Relaxed structures from a DFT study of interstitial F in amorphous In-Ga oxide (In:Ga = 1:1)

They can include metastable forms and reference structures, such as a clean host or a free molecule. Learned potentials proposed many of the starting structures, and made any amorphous part.

A periodic cell (FGa36In36O108, charge -1), relaxed in r2SCAN:
181
Lattice="13.1988 0 0 0 13.1988 0 0 0 13.1988" pbc="T T T"
Ga 7.474 12.266 0.079
F 12.033 3.43 0.188
O 6.471 3.482 0.159
In 7.022 7.537 0.231
In 12.367 9.679 0.171
In 4.897 10.062 0.239
Ga 10.507 13.011 0.348
O 2.99 6.375 0.417
Ga 6.032 1.643 0.489
Ga 5.178 4.783 0.488
O 9.03 6.918 0.541
O 2.97 9.23 0.558
O 11.826 11.776 0.794
O 1.531 11.952 0.988
O 12.856 1.225 1.249
In 8.688 3.082 1.248
O 1.317 4.537 1.215
O 6.587 9.248 1.339
O 9.966 1.219 1.483
O 5.964 6.132 1.521
In 12.544 4.96 1.649
O 4.805 0.957 1.721
O 4.073 11.227 1.685
Ga 13.18 12.659 1.684
O 12.005 6.923 1.773
Ga 10.205 7.482 1.82
O 10.687 9.261 1.809
O 0.525 9.478 1.792
O 4.122 4.066 1.911
Ga 2.322 10.397 1.859
O 7.16 12.24 1.881
O 10.545 3.976 2.095
O 7.239 1.906 2.196
Ga 11.541 2.238 2.23
In 2.764 5.769 2.462
Ga 4.051 2.345 2.618
Ga 13.16 8.035 2.811
O 8.038 4.333 2.904
In 5.299 12.291 2.9
O 12.84 3.493 3.126
Ga 6.941 9.251 3.097
In 8.38 0.346 3.189
O 2.425 1.76 3.292
Ga 5.838 6.236 3.385
O 1.019 6.657 3.4
Ga 9.672 4.882 3.546
O 9.792 6.738 3.465
O 4.152 7.034 3.535
O 10.008 12.286 3.524
O 13.017 12.363 3.465
In 10.584 10.277 3.602
O 2.429 10.142 3.702
Ga 1.271 3.112 3.791
Ga 6.877 3.12 3.756
O 11.207 1.558 3.868
O 6.991 7.575 3.866
O 5.673 10.181 4.044
O 5.131 2.475 4.127
O 8.552 9.688 4.092
O 2.452 4.479 4.194
O 12.47 9.018 4.22
Ga 11.497 12.999 4.439
O 6.033 4.837 4.641
In 3.993 8.909 4.647
In 0.657 10.794 4.623
O 7.024 12.529 4.597
O 4.275 12.895 4.63
O 8.049 1.956 4.677
O 10.508 4.293 5.034
In 8.744 7.677 5.118
In 2.537 0.762 5.201
O 0.807 2.271 5.437
O 11.579 11.084 5.375
In 11.897 2.688 5.504
In 4.229 3.819 5.491
In 1.383 6.175 5.464
O 2.483 7.988 5.721
In 7.448 10.708 5.679
O 1.389 12.419 5.816
Ga 5.677 13.085 5.769
O 8.43 5.879 6
O 11.584 0.503 6.128
O 13.186 4.668 6.31
O 10.243 8.334 6.408
In 12.136 9.037 6.411
Ga 7.752 1.912 6.485
O 3.234 2.191 6.606
Ga 6.81 5.246 6.616
O 4.956 9.543 6.593
O 5.987 1.383 6.737
Ga 9.641 4.468 6.661
O 2.846 5.052 6.671
O 5.432 6.738 6.67
O 0.779 10.08 6.657
O 7.628 8.845 6.798
O 8.019 3.62 6.983
O 0.188 7.381 6.995
O 9.032 11.29 7.125
O 6.278 11.819 7.126
O 5.366 4.213 7.239
O 10.901 3.073 7.301
In 1.517 3.371 7.253
In 11.014 12.104 7.26
Ga 1.863 8.665 7.361
Ga 1.843 11.667 7.418
O 3.685 12.601 7.41
Ga 5.99 8.274 7.469
O 8.751 0.886 7.626
Ga 4.03 6.033 7.696
Ga 4.654 10.99 7.766
In 12.355 5.764 7.969
O 2.91 10.23 8.047
O 10.286 5.494 8.105
In 9.366 9.321 8.103
In 4.472 1.227 8.246
O 11.467 10.193 8.195
O 2.917 7.405 8.323
Ga 10.2 1.829 8.396
O 7.14 5.591 8.555
In 7.819 12.393 8.623
O 1.004 4.818 8.841
O 11.266 0.365 8.853
O 1.178 2.168 9.041
O 0.905 12.111 8.964
Ga 5.769 4.208 9.1
Ga 8.798 6.109 9.064
O 4.368 2.948 9.336
O 5.876 8.198 9.305
O 1.097 9.031 9.359
O 4.454 5.538 9.46
O 9.355 7.794 9.528
O 6.239 0.367 9.594
O 8.255 10.491 9.645
In 1.533 6.845 9.732
O 4.966 10.81 9.659
Ga 1.468 0.489 9.765
O 12.604 6.819 9.836
In 12.802 10.421 9.87
O 3.306 0.565 10.01
O 9.558 2.525 9.972
In 2.934 9.831 10.159
Ga 0.795 3.661 10.267
O 8.842 13.018 10.398
O 6.768 3.408 10.471
Ga 10.675 13.159 10.533
In 6.608 9.649 10.631
O 11.171 11.407 10.722
In 7.755 1.568 10.759
O 12.341 3.095 10.795
O 8.907 5.462 10.831
In 4.947 6.958 10.813
In 4.858 12.607 10.99
O 2.95 7.861 11.099
In 3.751 2.494 11.233
In 10.517 3.951 11.246
O 1.132 5.448 11.43
O 0.925 0.201 11.541
In 9.539 10.374 11.469
Ga 12.753 6.545 11.667
In 9.721 7.282 11.704
O 3.229 11.28 11.683
O 1.712 2.946 11.806
Ga 7.48 4.474 11.79
O 0.49 10.471 11.816
O 8.144 8.813 11.918
O 11.028 8.921 11.948
O 11.136 0.799 12.094
O 6.346 5.929 12.102
O 5.449 8.549 12.095
O 4.886 1.137 12.23
O 11.236 5.761 12.208
O 6.21 11.353 12.223
O 3.96 4.33 12.297
Ga 1.577 11.841 12.333
In 13.03 1.795 12.395
O 8.92 3.477 12.484
O 0.384 7.807 12.696
O 7.477 0.858 12.775
Ga 2.21 4.73 12.815
Ga 2.213 7.858 12.873
O 9.215 11.762 13.031

A periodic cell (FGa36In36O108, charge -1), relaxed in HSE06:
181
Lattice="13.1988 0 0 0 13.1988 0 0 0 13.1988" pbc="T T T"
Ga 7.455 12.275 0.069
F 12.071 3.442 0.201
O 6.454 3.475 0.16
In 7.029 7.523 0.236
In 12.376 9.678 0.159
In 4.924 10.039 0.263
Ga 10.504 13.006 0.34
O 2.988 6.388 0.424
Ga 6.011 1.647 0.478
Ga 5.171 4.775 0.501
O 9.035 6.936 0.545
O 2.979 9.248 0.523
O 11.809 11.762 0.792
O 1.514 11.941 0.967
O 12.853 1.206 1.227
O 1.325 4.569 1.218
In 8.708 3.056 1.262
O 6.59 9.219 1.354
O 9.982 1.217 1.469
O 5.972 6.121 1.527
O 4.8 0.982 1.731
In 12.564 4.948 1.68
O 4.071 11.231 1.66
Ga 13.166 12.643 1.672
O 12.012 6.9 1.793
Ga 10.214 7.466 1.833
O 0.531 9.454 1.764
Ga 2.32 10.395 1.832
O 4.11 4.075 1.921
O 10.697 9.238 1.851
O 7.126 12.247 1.871
O 10.565 3.956 2.104
O 7.253 1.892 2.195
Ga 11.559 2.225 2.225
In 2.761 5.775 2.468
Ga 4.043 2.361 2.635
Ga 13.161 8.038 2.812
O 8.066 4.293 2.919
In 5.27 12.292 2.887
O 12.863 3.472 3.115
Ga 6.926 9.239 3.118
In 8.342 0.317 3.197
O 2.429 1.779 3.338
Ga 5.839 6.237 3.392
O 1.033 6.674 3.413
O 12.994 12.324 3.448
O 9.792 6.712 3.471
O 4.156 7.037 3.533
O 9.981 12.282 3.514
Ga 9.695 4.857 3.552
In 10.564 10.278 3.604
O 2.425 10.136 3.673
Ga 1.269 3.125 3.841
Ga 6.886 3.104 3.758
O 11.242 1.532 3.856
O 7.001 7.567 3.875
O 5.636 10.16 4.026
O 5.131 2.507 4.13
O 8.538 9.684 4.104
O 2.454 4.492 4.21
O 12.498 9.04 4.218
Ga 11.482 12.97 4.424
O 6.044 4.845 4.647
In 3.979 8.91 4.638
In 0.675 10.796 4.607
O 7.02 12.489 4.608
O 4.291 12.915 4.619
O 8.023 1.914 4.683
O 10.523 4.26 5.041
In 8.751 7.666 5.121
In 2.563 0.774 5.219
O 11.541 11.079 5.362
O 0.782 2.298 5.478
In 11.871 2.623 5.522
In 4.243 3.836 5.505
In 1.398 6.194 5.471
O 2.487 8 5.727
In 7.478 10.704 5.701
O 1.42 12.423 5.788
Ga 5.678 13.054 5.78
O 8.451 5.885 6.025
O 11.565 0.473 6.113
O 0.02 4.73 6.329
O 10.241 8.365 6.392
In 12.134 9.059 6.39
Ga 7.738 1.905 6.491
O 3.227 2.211 6.61
Ga 6.827 5.24 6.623
O 4.954 9.536 6.599
O 0.78 10.102 6.637
O 5.982 1.356 6.742
Ga 9.66 4.46 6.665
O 2.867 5.061 6.678
O 5.448 6.731 6.7
O 7.634 8.851 6.805
O 8.034 3.614 6.952
O 0.186 7.427 6.993
O 9.029 11.289 7.15
O 6.287 11.799 7.133
O 5.39 4.198 7.241
O 10.887 3.041 7.302
In 1.513 3.403 7.258
In 10.998 12.097 7.257
Ga 1.848 8.677 7.361
Ga 1.844 11.675 7.4
O 3.705 12.607 7.393
Ga 5.997 8.281 7.471
O 8.723 0.888 7.646
Ga 4.034 6.048 7.708
Ga 4.653 10.985 7.766
In 12.379 5.806 7.969
O 2.904 10.244 8.037
O 10.319 5.485 8.104
In 9.373 9.319 8.107
In 4.471 1.238 8.244
O 11.477 10.202 8.175
O 2.903 7.408 8.321
Ga 10.174 1.822 8.415
O 7.169 5.57 8.555
In 7.809 12.383 8.636
O 11.235 0.35 8.847
O 1.006 4.83 8.855
O 0.899 12.14 8.934
O 1.167 2.186 9.033
Ga 5.783 4.213 9.102
Ga 8.823 6.102 9.06
O 5.888 8.204 9.309
O 4.399 2.941 9.355
O 1.106 9.058 9.36
O 4.478 5.55 9.462
O 9.375 7.789 9.516
O 6.229 0.352 9.604
Ga 1.467 0.507 9.75
In 1.547 6.857 9.742
O 8.251 10.486 9.657
O 4.959 10.802 9.659
O 12.637 6.842 9.829
In 12.811 10.45 9.842
O 3.303 0.578 9.987
O 9.547 2.525 9.992
In 2.942 9.833 10.142
Ga 0.784 3.665 10.267
O 8.829 13.03 10.389
O 6.786 3.41 10.475
Ga 10.658 13.13 10.527
In 6.605 9.652 10.635
In 7.733 1.56 10.745
O 11.139 11.374 10.682
O 12.332 3.111 10.814
O 8.907 5.465 10.829
In 4.969 6.968 10.81
In 4.833 12.608 10.986
O 2.969 7.87 11.087
In 3.742 2.502 11.234
In 10.503 3.958 11.249
O 1.139 5.463 11.434
O 0.923 0.22 11.522
In 9.532 10.357 11.486
O 3.187 11.302 11.627
Ga 12.761 6.553 11.658
In 9.715 7.278 11.708
O 1.708 2.954 11.793
Ga 7.48 4.474 11.8
O 0.442 10.506 11.8
O 8.139 8.802 11.908
O 10.998 8.917 11.999
O 11.149 0.763 12.078
O 6.35 5.931 12.105
O 5.462 8.549 12.099
O 4.851 1.13 12.229
O 11.234 5.776 12.16
O 6.185 11.352 12.229
O 3.951 4.321 12.316
Ga 1.556 11.852 12.309
In 13.019 1.794 12.382
O 8.929 3.526 12.524
O 0.397 7.822 12.669
O 7.447 0.861 12.757
Ga 2.208 4.744 12.819
Ga 2.224 7.86 12.861
O 9.195 11.773 13.014
